Relaxed point defects in PdCd2In (P63/mmc)

Each is one defect in a periodic cell, named by the atoms that it adds and removes. Nearby atoms may have rearranged, and its site needn't be the most stable one. Unless it was free, the lattice is the bulk crystal's, which may come from another functional.

One interstitial H atom (Cd16HIn8Pd8), relaxed in r2SCAN with the lattice free:
33
Lattice="-0.0053 0.0317 -8.6807 -4.6535 -8.0562 0.027 -4.6597 8.0598 -0.0328" pbc="T T T"
Cd -4.679 -2.625 -8.004
Cd -2.373 1.268 -8.05
Cd -4.684 5.456 -8.031
Cd -6.943 1.299 -7.932
In -2.377 4.07 -6.552
Pd -4.683 -5.308 -6.488
In -2.339 -3.993 -6.525
Pd -7.011 -1.293 -6.506
Pd -2.319 -1.313 -6.523
Pd -4.688 2.688 -6.531
In -4.67 -7.989 -6.448
In -4.653 0.001 -6.41
Cd -4.689 -2.685 -4.963
Cd -6.992 1.429 -4.965
Cd -2.343 1.44 -5.028
Cd -4.692 5.449 -4.987
Cd -4.693 -5.389 -3.672
Cd -6.988 -1.23 -3.693
Cd -2.392 -1.192 -3.723
Cd -4.637 2.713 -3.71
In -2.344 -3.945 -2.462
In -6.977 -3.944 -2.328
Pd -2.333 1.411 -2.191
Pd -4.669 5.374 -2.166
Pd -4.657 -2.633 -2.146
In -0.047 -0.001 -2.13
In -4.659 0.058 -2.083
Pd -7.023 1.397 -2.143
H -7.188 2.495 -0.893
Cd -7 -1.358 -0.652
Cd -2.35 -1.441 -0.666
Cd -4.832 -5.281 -0.599
Cd -4.535 2.804 -0.646
